Relaxed structures from a DFT study of an adlayer of NH on Cu(111)

They can include metastable forms and reference structures, such as a clean host or a free molecule. Learned potentials proposed many of the starting structures, and made any amorphous part.

A slab (Cu64H8N8), relaxed in rev-vdW-DF2 with the first 32 atoms held:
80
Lattice="10.2041 0 0 -5.102 8.837 0 0 0 22.5" pbc="T T F"
Cu 1.276 0.736 6
Cu 3.826 0.736 6
Cu 6.378 0.736 6
Cu 8.929 0.736 6
Cu 0 2.946 6
Cu 2.551 2.946 6
Cu 5.102 2.946 6
Cu 7.653 2.946 6
Cu -1.276 5.155 6
Cu 1.275 5.155 6
Cu 3.826 5.155 6
Cu 6.378 5.155 6
Cu -2.551 7.364 6
Cu 0 7.364 6
Cu 2.551 7.364 6
Cu 5.102 7.364 6
Cu 0 0 8.083
Cu 2.551 0 8.083
Cu 5.102 0 8.083
Cu 7.653 0 8.083
Cu -1.276 2.209 8.083
Cu 1.275 2.209 8.083
Cu 3.826 2.209 8.083
Cu 6.378 2.209 8.083
Cu -2.551 4.418 8.083
Cu 0 4.418 8.083
Cu 2.551 4.418 8.083
Cu 5.102 4.418 8.083
Cu -3.827 6.628 8.083
Cu -1.276 6.628 8.083
Cu 1.276 6.628 8.083
Cu 3.826 6.628 8.083
Cu 5.088 1.477 10.14
Cu 6.328 3.686 10.115
Cu -2.551 5.904 10.123
Cu 2.537 5.914 10.116
Cu 5.086 5.934 10.083
Cu -1.292 8.04 10.115
Cu 2.561 1.417 10.167
Cu 0.019 1.485 10.225
Cu 7.675 1.472 10.16
Cu 1.286 3.623 10.172
Cu -1.272 3.727 10.164
Cu 3.808 3.685 10.225
Cu -3.837 8.104 10.213
Cu 1.229 8.128 10.151
Cu 3.835 8.127 10.185
Cu 0.028 5.889 10.265
Cu 3.92 0.544 12.127
Cu 7.6 3.041 12.114
Cu 6.281 5.189 12.063
Cu 1.601 4.96 12.226
Cu 3.941 5.454 12.169
Cu 2.407 7.394 12.154
Cu 9.018 0.706 12.34
Cu 6.43 0.859 12.251
Cu 2.527 2.584 12.327
Cu -0.118 3.103 12.325
Cu -1.604 5.356 12.366
Cu 4.869 3.403 13.349
N -0.001 4.864 13.35
Cu 0.207 6.744 13.271
N 0.195 8.557 13.286
N 3.154 4.157 13.365
Cu 5.362 7.116 13.429
N 3.715 7.94 13.419
N 6.409 2.428 13.454
N -3.159 6.217 13.547
N 2.848 1.008 13.727
N -0.621 1.879 13.744
Cu -2.544 7.979 13.711
Cu 1.058 1.274 13.967
H 5.232 0.139 14.226
H 2.839 4.368 14.32
H 0.011 4.556 14.33
H 6.851 2.312 14.376
H -3.123 5.662 14.412
H 3.358 8.172 14.357
H 3.476 1.359 14.462
H 8.925 2.153 14.48

A slab (Cu64H8N8), relaxed in rev-vdW-DF2 with the first 32 atoms held:
80
Lattice="10.2041 0 0 -5.102 8.837 0 0 0 22.5" pbc="T T F"
Cu 1.276 0.736 6
Cu 3.826 0.736 6
Cu 6.378 0.736 6
Cu 8.929 0.736 6
Cu 0 2.946 6
Cu 2.551 2.946 6
Cu 5.102 2.946 6
Cu 7.653 2.946 6
Cu -1.276 5.155 6
Cu 1.275 5.155 6
Cu 3.826 5.155 6
Cu 6.378 5.155 6
Cu -2.551 7.364 6
Cu 0 7.364 6
Cu 2.551 7.364 6
Cu 5.102 7.364 6
Cu 0 0 8.083
Cu 2.551 0 8.083
Cu 5.102 0 8.083
Cu 7.653 0 8.083
Cu -1.276 2.209 8.083
Cu 1.275 2.209 8.083
Cu 3.826 2.209 8.083
Cu 6.378 2.209 8.083
Cu -2.551 4.418 8.083
Cu 0 4.418 8.083
Cu 2.551 4.418 8.083
Cu 5.102 4.418 8.083
Cu -3.827 6.628 8.083
Cu -1.276 6.628 8.083
Cu 1.276 6.628 8.083
Cu 3.826 6.628 8.083
Cu 2.562 1.43 10.129
Cu 6.337 3.669 10.116
Cu -2.591 5.924 10.057
Cu 0.001 5.864 10.125
Cu 5.066 5.96 10.117
Cu 3.883 8.181 10.136
Cu 5.101 1.447 10.161
Cu 7.654 1.451 10.177
Cu -1.289 3.702 10.172
Cu 1.294 3.68 10.214
Cu 3.795 3.683 10.163
Cu 2.522 5.915 10.242
Cu -1.252 8.039 10.159
Cu -3.811 8.126 10.185
Cu 1.305 8.064 10.211
Cu 0.041 1.534 10.281
Cu 6.382 5.138 12.049
Cu -1.486 5.425 12.119
Cu 3.83 0.649 12.16
Cu 7.628 3.019 12.187
Cu 4.02 5.287 12.186
Cu 2.952 7.43 12.233
Cu 6.291 0.489 12.35
Cu 2.374 2.551 12.27
Cu 4.989 2.989 12.267
Cu 8.843 0.932 12.388
Cu -0.076 3.319 12.371
Cu 0.56 6.909 12.387
Cu 1.866 4.799 13.226
N 0.07 5.203 13.243
N 6.384 2.144 13.305
N 3.48 3.863 13.355
N -0.357 8.253 13.421
N -2.949 6.084 13.517
Cu 5.526 6.896 13.534
N 2.43 0.977 13.628
N 4.145 8.154 13.635
N -0.429 2.064 13.743
Cu -2.377 7.907 13.654
Cu 0.63 0.474 13.835
H -0.269 5.301 14.213
H 6.331 2.205 14.329
H 3.758 3.76 14.341
H -0.077 8.618 14.345
H 2.901 1.398 14.443
H -2.817 5.498 14.353
H -1.115 2.197 14.501
H 3.599 8.198 14.507

A slab (Cu64H9N9), relaxed in rev-vdW-DF2 with the first 32 atoms held:
82
Lattice="10.2041 0 0 -5.102 8.837 0 0 0 22.5" pbc="T T F"
Cu 1.276 0.736 6
Cu 3.826 0.736 6
Cu 6.378 0.736 6
Cu 8.929 0.736 6
Cu 0 2.946 6
Cu 2.551 2.946 6
Cu 5.102 2.946 6
Cu 7.653 2.946 6
Cu -1.276 5.155 6
Cu 1.275 5.155 6
Cu 3.826 5.155 6
Cu 6.378 5.155 6
Cu -2.551 7.364 6
Cu 0 7.364 6
Cu 2.551 7.364 6
Cu 5.102 7.364 6
Cu 0 0 8.083
Cu 2.551 0 8.083
Cu 5.102 0 8.083
Cu 7.653 0 8.083
Cu -1.276 2.209 8.083
Cu 1.275 2.209 8.083
Cu 3.826 2.209 8.083
Cu 6.378 2.209 8.083
Cu -2.551 4.418 8.083
Cu 0 4.418 8.083
Cu 2.551 4.418 8.083
Cu 5.102 4.418 8.083
Cu -3.827 6.628 8.083
Cu -1.276 6.628 8.083
Cu 1.276 6.628 8.083
Cu 3.826 6.628 8.083
Cu 0.004 1.483 10.109
Cu 2.581 1.51 10.149
Cu 7.645 1.506 10.12
Cu -2.596 5.89 10.127
Cu -3.833 8.091 10.118
Cu 3.772 8.126 10.147
Cu 5.09 1.5 10.19
Cu 1.295 3.647 10.195
Cu -1.252 3.659 10.155
Cu 3.861 3.71 10.184
Cu 6.416 3.699 10.162
Cu -0.052 5.865 10.166
Cu 5.087 5.878 10.171
Cu -1.285 8.106 10.169
Cu 1.27 8.1 10.174
Cu 2.512 5.854 10.256
Cu 1.263 0.694 12.09
Cu 8.939 0.87 12.141
Cu 5.066 7.482 12.097
Cu 6.412 0.795 12.192
Cu -1.641 5.033 12.175
Cu 0.048 7.38 12.22
Cu 3.77 0.762 12.348
Cu 5.225 2.987 12.25
Cu 2.745 3.12 12.339
Cu 0.845 4.855 12.275
Cu -2.76 7.192 12.287
Cu 2.59 7.543 12.349
N -1.374 7.942 13.346
N 1.321 6.451 13.411
N 2.163 1.595 13.507
N 6.45 2.129 13.534
N 4.172 3.958 13.562
N -0.529 4.179 13.64
Cu 2.888 5.347 13.572
Cu 5.482 5.563 13.607
N 4.109 6.902 13.632
Cu 0.662 2.713 13.681
N 7.231 4.943 13.675
N 9.192 1.661 13.843
Cu 8.015 3.174 13.793
H 2.466 1.167 14.388
H 5.942 1.936 14.412
H -0.452 4.828 14.437
H -2.485 5.468 14.421
H 1.036 6.698 14.372
H -1.264 7.864 14.366
H 4.202 3.445 14.456
H 4.051 7.501 14.465
H 9.062 1.052 14.665

A slab (Cu64H9N9), relaxed in rev-vdW-DF2 with the first 32 atoms held:
82
Lattice="10.2041 0 0 -5.102 8.837 0 0 0 22.5" pbc="T T F"
Cu 1.276 0.736 6
Cu 3.826 0.736 6
Cu 6.378 0.736 6
Cu 8.929 0.736 6
Cu 0 2.946 6
Cu 2.551 2.946 6
Cu 5.102 2.946 6
Cu 7.653 2.946 6
Cu -1.276 5.155 6
Cu 1.275 5.155 6
Cu 3.826 5.155 6
Cu 6.378 5.155 6
Cu -2.551 7.364 6
Cu 0 7.364 6
Cu 2.551 7.364 6
Cu 5.102 7.364 6
Cu 0 0 8.083
Cu 2.551 0 8.083
Cu 5.102 0 8.083
Cu 7.653 0 8.083
Cu -1.276 2.209 8.083
Cu 1.275 2.209 8.083
Cu 3.826 2.209 8.083
Cu 6.378 2.209 8.083
Cu -2.551 4.418 8.083
Cu 0 4.418 8.083
Cu 2.551 4.418 8.083
Cu 5.102 4.418 8.083
Cu -3.827 6.628 8.083
Cu -1.276 6.628 8.083
Cu 1.276 6.628 8.083
Cu 3.826 6.628 8.083
Cu 7.621 1.447 10.083
Cu -1.288 3.632 10.097
Cu 6.358 3.715 10.127
Cu 3.814 8.084 10.11
Cu 0.006 1.462 10.196
Cu 2.548 1.482 10.176
Cu 5.123 1.509 10.168
Cu 1.282 3.667 10.169
Cu 3.841 3.704 10.158
Cu -2.544 5.903 10.219
Cu -0.018 5.883 10.178
Cu 2.544 5.899 10.205
Cu 5.094 5.9 10.16
Cu -3.81 8.11 10.173
Cu -1.275 8.119 10.164
Cu 1.27 8.1 10.236
Cu 8.735 0.662 12.09
Cu 7.473 2.83 12.082
Cu 3.914 0.795 12.161
Cu 2.612 2.946 12.198
Cu -1.292 4.847 12.201
Cu 1.196 5.127 12.235
Cu 6.266 5.139 12.223
Cu -0.164 7.357 12.246
Cu 5.05 7.405 12.156
Cu 0.28 2.131 13.148
N 0.075 0.26 13.327
N 0.015 3.937 13.288
Cu -3.228 8.742 13.399
N 2.571 4.495 13.499
N 4.91 5.938 13.497
Cu 3.044 6.419 13.535
N 7.553 1.53 13.586
N 3.956 2.251 13.599
Cu 4.474 4.069 13.627
N -2.61 4.814 13.623
N 1.223 6.889 13.598
N -1.446 8.232 13.608
Cu 5.756 1.933 13.699
Cu 1.848 8.609 13.652
Cu -2.131 6.545 13.848
H 9.835 0.038 14.231
H 7.594 4.084 14.341
H 2.087 4.154 14.349
H -0.086 4.277 14.258
H 5.455 6.239 14.317
H 8.165 1.827 14.356
H 3.393 1.979 14.417
H 0.767 6.534 14.45
H -0.917 8.59 14.412

A slab (Cu64H9N9), relaxed in rev-vdW-DF2 with the first 32 atoms held:
82
Lattice="10.2041 0 0 -5.102 8.837 0 0 0 22.5" pbc="T T F"
Cu 1.276 0.736 6
Cu 3.826 0.736 6
Cu 6.378 0.736 6
Cu 8.929 0.736 6
Cu 0 2.946 6
Cu 2.551 2.946 6
Cu 5.102 2.946 6
Cu 7.653 2.946 6
Cu -1.276 5.155 6
Cu 1.275 5.155 6
Cu 3.826 5.155 6
Cu 6.378 5.155 6
Cu -2.551 7.364 6
Cu 0 7.364 6
Cu 2.551 7.364 6
Cu 5.102 7.364 6
Cu 0 0 8.083
Cu 2.551 0 8.083
Cu 5.102 0 8.083
Cu 7.653 0 8.083
Cu -1.276 2.209 8.083
Cu 1.275 2.209 8.083
Cu 3.826 2.209 8.083
Cu 6.378 2.209 8.083
Cu -2.551 4.418 8.083
Cu 0 4.418 8.083
Cu 2.551 4.418 8.083
Cu 5.102 4.418 8.083
Cu -3.827 6.628 8.083
Cu -1.276 6.628 8.083
Cu 1.276 6.628 8.083
Cu 3.826 6.628 8.083
Cu 7.648 1.449 10.147
Cu 5.157 1.509 10.071
Cu -1.235 3.706 10.066
Cu 2.486 5.836 10.149
Cu 5.055 5.872 10.117
Cu -3.828 8.136 10.066
Cu 3.749 8.058 10.117
Cu 2.564 1.454 10.15
Cu 1.294 3.649 10.183
Cu 3.868 3.671 10.216
Cu 6.436 3.692 10.205
Cu -2.613 5.945 10.191
Cu -0.039 5.889 10.224
Cu -1.287 8.1 10.174
Cu -0.019 1.46 10.301
Cu 1.248 8.099 10.356
Cu 5.203 7.42 12.02
Cu 4.223 0.76 12.102
Cu 8.264 2.744 12.148
Cu 2.467 2.752 12.218
Cu -1.547 5.061 12.206
Cu 6.1 5.131 12.232
Cu 1.939 0.21 12.341
Cu 8.67 0.392 12.297
Cu 5.913 2.534 12.393
Cu 0.991 4.987 12.45
Cu 2.852 6.801 12.397
Cu -0.353 7.246 12.355
Cu 0.206 2.017 13.148
N -0.426 3.778 13.214
N 4.5 6.057 13.236
N 0.252 0.152 13.26
N 4.219 2.37 13.288
N 7.3 1.543 13.414
Cu 4.149 4.235 13.375
N 1.225 6.823 13.44
Cu 1.471 8.675 13.418
N -1.679 8.406 13.54
N 2.25 4.11 13.612
N -2.898 5.07 13.707
Cu -2.349 6.762 13.884
H 4.135 2 14.247
H -0.65 4.019 14.193
H 4.761 6.399 14.176
H -4.826 8.649 14.233
H 3.752 0.039 14.396
H 7.579 1.829 14.364
H 1.898 3.529 14.393
H 7.364 4.284 14.361
H 1.223 6.455 14.4

A slab (Cu64H9N9), relaxed in rev-vdW-DF2 with the first 32 atoms held:
82
Lattice="10.2041 0 0 -5.102 8.837 0 0 0 22.5" pbc="T T F"
Cu 1.276 0.736 6
Cu 3.826 0.736 6
Cu 6.378 0.736 6
Cu 8.929 0.736 6
Cu 0 2.946 6
Cu 2.551 2.946 6
Cu 5.102 2.946 6
Cu 7.653 2.946 6
Cu -1.276 5.155 6
Cu 1.275 5.155 6
Cu 3.826 5.155 6
Cu 6.378 5.155 6
Cu -2.551 7.364 6
Cu 0 7.364 6
Cu 2.551 7.364 6
Cu 5.102 7.364 6
Cu 0 0 8.083
Cu 2.551 0 8.083
Cu 5.102 0 8.083
Cu 7.653 0 8.083
Cu -1.276 2.209 8.083
Cu 1.275 2.209 8.083
Cu 3.826 2.209 8.083
Cu 6.378 2.209 8.083
Cu -2.551 4.418 8.083
Cu 0 4.418 8.083
Cu 2.551 4.418 8.083
Cu 5.102 4.418 8.083
Cu -3.827 6.628 8.083
Cu -1.276 6.628 8.083
Cu 1.276 6.628 8.083
Cu 3.826 6.628 8.083
Cu -0.028 1.45 10.116
Cu -1.228 3.68 10.126
Cu -2.59 5.944 10.079
Cu 0.029 5.931 10.126
Cu 5.071 5.877 10.149
Cu -1.304 8.136 10.13
Cu 2.492 1.507 10.236
Cu 5.103 1.468 10.15
Cu 7.633 1.468 10.213
Cu 1.318 3.677 10.2
Cu 3.898 3.66 10.215
Cu 6.436 3.656 10.153
Cu 2.548 5.851 10.23
Cu 3.78 8.05 10.185
Cu -3.914 8.112 10.17
Cu 1.275 8.122 10.171
Cu 6.43 5.132 12.095
Cu -1.386 5.375 12.064
Cu -2.647 7.435 12.149
Cu 8.92 0.623 12.169
Cu 3.868 0.857 12.181
Cu -0.113 7.451 12.206
Cu 0.308 2.611 12.257
Cu 5.443 2.782 12.313
Cu 7.97 3.067 12.321
Cu 1.026 5.108 12.327
Cu 2.396 7.392 12.29
Cu 2.749 3.123 12.407
Cu 5.042 7.244 12.391
N -0.626 4.096 13.159
N -1.972 8.565 13.532
Cu 1.517 0.582 13.586
N -0.17 1.238 13.568
Cu 6.518 0.661 13.738
N 6.782 2.448 13.681
N 4.209 3.251 13.683
N 2.179 4.529 13.728
N 5.733 5.802 13.685
N 3.63 6.974 13.677
N 1.071 7.722 13.679
Cu 3.964 5.129 13.941
H -0.689 4.138 14.185
H -0.636 1.649 14.386
H 6.201 6.309 14.446
H 1.245 7.044 14.428
H -1.433 8.275 14.351
H 4.08 2.624 14.492
H 6.605 3.07 14.478
H 1.791 3.989 14.517
H 3.72 7.614 14.481

A slab (Cu64H10N10), relaxed in rev-vdW-DF2 with the first 32 atoms held:
84
Lattice="10.2041 0 0 -5.102 8.837 0 0 0 22.5" pbc="T T F"
Cu 1.276 0.736 6
Cu 3.826 0.736 6
Cu 6.378 0.736 6
Cu 8.929 0.736 6
Cu 0 2.946 6
Cu 2.551 2.946 6
Cu 5.102 2.946 6
Cu 7.653 2.946 6
Cu -1.276 5.155 6
Cu 1.275 5.155 6
Cu 3.826 5.155 6
Cu 6.378 5.155 6
Cu -2.551 7.364 6
Cu 0 7.364 6
Cu 2.551 7.364 6
Cu 5.102 7.364 6
Cu 0 0 8.083
Cu 2.551 0 8.083
Cu 5.102 0 8.083
Cu 7.653 0 8.083
Cu -1.276 2.209 8.083
Cu 1.275 2.209 8.083
Cu 3.826 2.209 8.083
Cu 6.378 2.209 8.083
Cu -2.551 4.418 8.083
Cu 0 4.418 8.083
Cu 2.551 4.418 8.083
Cu 5.102 4.418 8.083
Cu -3.827 6.628 8.083
Cu -1.276 6.628 8.083
Cu 1.276 6.628 8.083
Cu 3.826 6.628 8.083
Cu 7.608 1.483 10.122
Cu 6.38 3.679 10.117
Cu -1.244 3.753 10.147
Cu 5.057 5.901 10.122
Cu 3.83 8.098 10.117
Cu -3.795 8.171 10.146
Cu 5.068 1.404 10.16
Cu -0.054 1.52 10.154
Cu 2.527 1.509 10.221
Cu 1.284 3.668 10.22
Cu 3.889 3.669 10.184
Cu 2.517 5.822 10.16
Cu -2.605 5.939 10.154
Cu -0.024 5.928 10.221
Cu -1.267 8.086 10.22
Cu 1.338 8.088 10.185
Cu 8.766 0.7 12.129
Cu 7.789 3.014 12.092
Cu 6.217 5.118 12.129
Cu 5.239 7.433 12.092
Cu 5.34 2.728 12.206
Cu 2.789 7.147 12.206
Cu 3.584 0.7 12.336
Cu 1.072 1.01 12.298
Cu 2.666 3.1 12.3
Cu 1.034 5.118 12.337
Cu -1.478 5.428 12.297
Cu 0.115 7.519 12.3
N 6.745 2.325 13.514
N 4.195 6.744 13.514
N 4.784 0.048 13.647
N -0.367 1.219 13.602
N 4.164 3.063 13.6
N 2.234 4.466 13.647
N -2.917 5.638 13.602
N 1.614 7.482 13.6
N 2.217 0.408 13.691
Cu 6.728 0.489 13.695
N -0.334 4.827 13.69
Cu 4.177 4.908 13.694
Cu -0.492 3.021 13.754
Cu -3.042 7.439 13.755
H -0.244 0.601 14.411
H 4.124 2.448 14.422
H 6.599 2.876 14.37
H 1.835 3.937 14.441
H -2.794 5.02 14.411
H 1.573 6.867 14.423
H 4.049 7.295 14.37
H -0.717 8.357 14.442
H 2.19 1.011 14.521
H -0.361 5.429 14.521

A slab (Cu64H10N10), relaxed in rev-vdW-DF2 with the first 32 atoms held:
84
Lattice="10.2041 0 0 -5.102 8.837 0 0 0 22.5" pbc="T T F"
Cu 1.276 0.736 6
Cu 3.826 0.736 6
Cu 6.378 0.736 6
Cu 8.929 0.736 6
Cu 0 2.946 6
Cu 2.551 2.946 6
Cu 5.102 2.946 6
Cu 7.653 2.946 6
Cu -1.276 5.155 6
Cu 1.275 5.155 6
Cu 3.826 5.155 6
Cu 6.378 5.155 6
Cu -2.551 7.364 6
Cu 0 7.364 6
Cu 2.551 7.364 6
Cu 5.102 7.364 6
Cu 0 0 8.083
Cu 2.551 0 8.083
Cu 5.102 0 8.083
Cu 7.653 0 8.083
Cu -1.276 2.209 8.083
Cu 1.275 2.209 8.083
Cu 3.826 2.209 8.083
Cu 6.378 2.209 8.083
Cu -2.551 4.418 8.083
Cu 0 4.418 8.083
Cu 2.551 4.418 8.083
Cu 5.102 4.418 8.083
Cu -3.827 6.628 8.083
Cu -1.276 6.628 8.083
Cu 1.276 6.628 8.083
Cu 3.826 6.628 8.083
Cu -1.271 3.688 10.123
Cu 3.83 3.702 10.129
Cu 6.357 3.698 10.13
Cu -1.308 8.109 10.147
Cu 7.646 1.442 10.152
Cu -0.014 1.484 10.195
Cu 2.52 1.47 10.156
Cu 5.096 1.462 10.17
Cu 1.261 3.695 10.152
Cu -2.543 5.91 10.206
Cu 0 5.882 10.163
Cu 2.555 5.91 10.211
Cu 5.106 5.893 10.169
Cu -3.838 8.087 10.184
Cu 1.254 8.11 10.155
Cu 3.792 8.123 10.197
Cu 7.651 2.945 12.068
Cu 2.553 2.987 12.129
Cu -0.09 7.375 12.133
Cu 1.254 0.758 12.243
Cu 3.805 0.764 12.218
Cu 5.116 2.911 12.209
Cu -1.211 5.1 12.239
Cu 6.428 5.172 12.249
Cu 5.066 7.374 12.174
Cu 1.296 5.165 12.291
Cu 2.432 7.497 12.306
Cu 8.962 0.85 12.385
N 2.626 4.344 13.463
N 2.552 0.252 13.553
N 4.788 1.653 13.602
N 7.747 1.82 13.58
N 5.46 4.176 13.563
N -2.465 5.522 13.6
N 3.828 7.245 13.617
Cu -2.42 7.31 13.593
N 1.001 7.676 13.645
N 0.115 1.158 13.723
N 0.018 4.726 13.661
Cu 4.152 5.447 13.707
Cu 6.341 0.657 13.813
Cu 0.175 2.945 13.85
H 2.554 0.822 14.404
H 4.257 2.036 14.398
H 8.229 2.182 14.416
H 5.96 3.81 14.383
H 2.196 4.092 14.369
H -2.434 4.932 14.436
H -0.077 5.4 14.427
H 1.113 7.037 14.44
H 3.708 7.837 14.446
H 0.188 0.477 14.485

A slab (Cu64H10N10), relaxed in rev-vdW-DF2 with the first 32 atoms held:
84
Lattice="10.2041 0 0 -5.102 8.837 0 0 0 22.5" pbc="T T F"
Cu 1.276 0.736 6
Cu 3.826 0.736 6
Cu 6.378 0.736 6
Cu 8.929 0.736 6
Cu 0 2.946 6
Cu 2.551 2.946 6
Cu 5.102 2.946 6
Cu 7.653 2.946 6
Cu -1.276 5.155 6
Cu 1.275 5.155 6
Cu 3.826 5.155 6
Cu 6.378 5.155 6
Cu -2.551 7.364 6
Cu 0 7.364 6
Cu 2.551 7.364 6
Cu 5.102 7.364 6
Cu 0 0 8.083
Cu 2.551 0 8.083
Cu 5.102 0 8.083
Cu 7.653 0 8.083
Cu -1.276 2.209 8.083
Cu 1.275 2.209 8.083
Cu 3.826 2.209 8.083
Cu 6.378 2.209 8.083
Cu -2.551 4.418 8.083
Cu 0 4.418 8.083
Cu 2.551 4.418 8.083
Cu 5.102 4.418 8.083
Cu -3.827 6.628 8.083
Cu -1.276 6.628 8.083
Cu 1.276 6.628 8.083
Cu 3.826 6.628 8.083
Cu 7.637 1.471 10.117
Cu 2.537 5.837 10.147
Cu 5.083 5.899 10.14
Cu 1.286 8.114 10.098
Cu 3.816 8.11 10.105
Cu -0.011 1.503 10.176
Cu 2.545 1.477 10.245
Cu -1.264 3.71 10.184
Cu 1.274 3.669 10.167
Cu 3.879 3.676 10.152
Cu 6.372 3.678 10.161
Cu -2.591 5.92 10.171
Cu -0.014 5.891 10.169
Cu -3.822 8.141 10.17
Cu -1.3 8.112 10.153
Cu 5.078 1.449 10.277
Cu 7.707 2.919 12.139
Cu 2.547 7.32 12.06
Cu 0.032 7.423 12.094
Cu 5.078 7.417 12.095
Cu 8.841 0.726 12.166
Cu 2.677 3.037 12.175
Cu 6.317 5.164 12.215
Cu 1.185 5.157 12.291
Cu -1.402 5.336 12.264
Cu 1.17 0.996 12.372
Cu 5.117 2.85 12.391
Cu 3.708 0.71 12.452
N 6.591 2.06 13.431
N 2.503 4.382 13.491
N 5.045 4.473 13.487
N -0.293 1.375 13.597
N -2.705 5.72 13.615
N -0.145 8.606 13.552
Cu 6.877 0.217 13.696
Cu -0.357 3.169 13.69
N -0.166 4.966 13.656
N 2.333 0.406 13.773
Cu 3.737 5.811 13.812
Cu -3.247 7.463 13.939
N 2.344 7.221 13.986
N 5.036 7.179 14.005
H 6.68 2.53 14.348
H 1.504 6.717 14.296
H 2.044 4.096 14.371
H 5.498 4.314 14.404
H -2.652 5.043 14.389
H 4.507 7.949 14.436
H -0.599 8.231 14.402
H -0.21 0.86 14.479
H -0.238 5.579 14.476
H 2.416 1.053 14.569

A slab (Cu64H10N10), relaxed in rev-vdW-DF2 with the first 32 atoms held:
84
Lattice="10.2041 0 0 -5.102 8.837 0 0 0 22.5" pbc="T T F"
Cu 1.276 0.736 6
Cu 3.826 0.736 6
Cu 6.378 0.736 6
Cu 8.929 0.736 6
Cu 0 2.946 6
Cu 2.551 2.946 6
Cu 5.102 2.946 6
Cu 7.653 2.946 6
Cu -1.276 5.155 6
Cu 1.275 5.155 6
Cu 3.826 5.155 6
Cu 6.378 5.155 6
Cu -2.551 7.364 6
Cu 0 7.364 6
Cu 2.551 7.364 6
Cu 5.102 7.364 6
Cu 0 0 8.083
Cu 2.551 0 8.083
Cu 5.102 0 8.083
Cu 7.653 0 8.083
Cu -1.276 2.209 8.083
Cu 1.275 2.209 8.083
Cu 3.826 2.209 8.083
Cu 6.378 2.209 8.083
Cu -2.551 4.418 8.083
Cu 0 4.418 8.083
Cu 2.551 4.418 8.083
Cu 5.102 4.418 8.083
Cu -3.827 6.628 8.083
Cu -1.276 6.628 8.083
Cu 1.276 6.628 8.083
Cu 3.826 6.628 8.083
Cu -0.051 1.501 10.131
Cu 2.523 1.49 10.128
Cu 7.606 1.479 10.114
Cu 3.874 3.693 10.101
Cu 6.359 3.672 10.142
Cu 5.082 5.886 10.135
Cu 3.818 8.082 10.13
Cu -3.78 8.152 10.134
Cu -1.293 3.715 10.212
Cu 1.257 3.676 10.165
Cu 2.533 5.841 10.202
Cu -2.611 5.918 10.194
Cu 0.005 5.909 10.242
Cu -1.232 8.06 10.182
Cu 1.322 8.104 10.198
Cu 5.063 1.468 10.261
Cu 8.786 0.722 12.119
Cu 7.579 2.896 12.146
Cu 2.747 2.954 12.079
Cu 5.239 7.414 12.058
Cu 3.542 0.649 12.19
Cu 6.217 5.048 12.225
Cu 1.075 0.981 12.254
Cu -1.387 5.39 12.259
Cu 2.734 7.225 12.282
Cu 1.138 5.024 12.358
Cu 0.143 7.596 12.36
N 4.898 0.5 13.498
Cu 5.09 2.42 13.457
N 2.317 4.019 13.545
N 2.259 0.413 13.63
N -0.309 1.237 13.584
N 5.103 4.275 13.637
N -2.746 5.668 13.56
N 4.312 7.024 13.625
N -0.262 4.819 13.675
Cu 3.536 5.365 13.749
Cu -2.987 7.449 13.722
Cu -0.457 3.024 13.752
N 1.536 7.427 13.758
Cu 6.899 0.415 13.913
N 7.02 2.262 13.861
H 4.479 0.173 14.383
H -0.143 0.619 14.384
H 2.306 1.063 14.423
H 1.828 3.639 14.367
H -2.632 5.058 14.379
H 4.074 7.702 14.36
H 5.601 4.509 14.514
H -0.217 5.45 14.483
H 1.542 6.819 14.587
H 7.305 2.757 14.718

A slab (Cu64H11N11), relaxed in rev-vdW-DF2 with the first 32 atoms held:
86
Lattice="10.2041 0 0 -5.102 8.837 0 0 0 22.5" pbc="T T F"
Cu 1.276 0.736 6
Cu 3.826 0.736 6
Cu 6.378 0.736 6
Cu 8.929 0.736 6
Cu 0 2.946 6
Cu 2.551 2.946 6
Cu 5.102 2.946 6
Cu 7.653 2.946 6
Cu -1.276 5.155 6
Cu 1.275 5.155 6
Cu 3.826 5.155 6
Cu 6.378 5.155 6
Cu -2.551 7.364 6
Cu 0 7.364 6
Cu 2.551 7.364 6
Cu 5.102 7.364 6
Cu 0 0 8.083
Cu 2.551 0 8.083
Cu 5.102 0 8.083
Cu 7.653 0 8.083
Cu -1.276 2.209 8.083
Cu 1.275 2.209 8.083
Cu 3.826 2.209 8.083
Cu 6.378 2.209 8.083
Cu -2.551 4.418 8.083
Cu 0 4.418 8.083
Cu 2.551 4.418 8.083
Cu 5.102 4.418 8.083
Cu -3.827 6.628 8.083
Cu -1.276 6.628 8.083
Cu 1.276 6.628 8.083
Cu 3.826 6.628 8.083
Cu 5.088 1.42 10.141
Cu 7.677 1.43 10.128
Cu 6.352 3.633 10.125
Cu -1.255 3.728 10.126
Cu 3.766 3.705 10.138
Cu -1.315 8.123 10.13
Cu 0.033 1.506 10.179
Cu 2.564 1.491 10.217
Cu 1.269 3.708 10.22
Cu -2.6 5.918 10.227
Cu -0.022 5.937 10.184
Cu 2.535 5.926 10.186
Cu 5.091 5.864 10.161
Cu -3.829 8.146 10.155
Cu 1.285 8.119 10.172
Cu 3.856 8.083 10.155
Cu 4.727 2.822 12.134
Cu 7.827 2.859 12.085
Cu 9.074 0.72 12.213
Cu 5.234 7.31 12.206
Cu -2.538 7.502 12.248
Cu -0.068 7.604 12.204
Cu 0.029 2.981 12.308
Cu 6.369 4.876 12.282
Cu -1.416 5.246 12.343
Cu 1.236 5.25 12.302
Cu 3.795 5.167 12.326
Cu 2.547 7.415 12.336
Cu 6.33 0.944 12.367
Cu 2.391 2.883 12.42
N 6.276 3.001 13.128
N 7.72 0.194 13.408
N -1.33 3.663 13.424
N 5.253 5.846 13.409
N -0.114 6.119 13.353
N 2.529 5.843 13.524
N 4.974 8.648 13.558
N 0.174 8.831 13.664
N 1.104 2.569 13.817
N 3.754 2.58 13.754
Cu 1.376 0.747 14.139
N -2.574 8.129 14.093
Cu 3.659 0.763 14.162
H 6.268 2.966 14.155
H 4.429 8.2 14.308
H 7.768 0.404 14.412
H 3.787 3.338 14.449
H -1.342 3.533 14.444
H 5.153 5.977 14.423
H -0.069 6.198 14.378
H 0.71 8.332 14.387
H 1.16 3.288 14.549
H 2.537 5.965 14.545
H -2.611 7.391 14.807
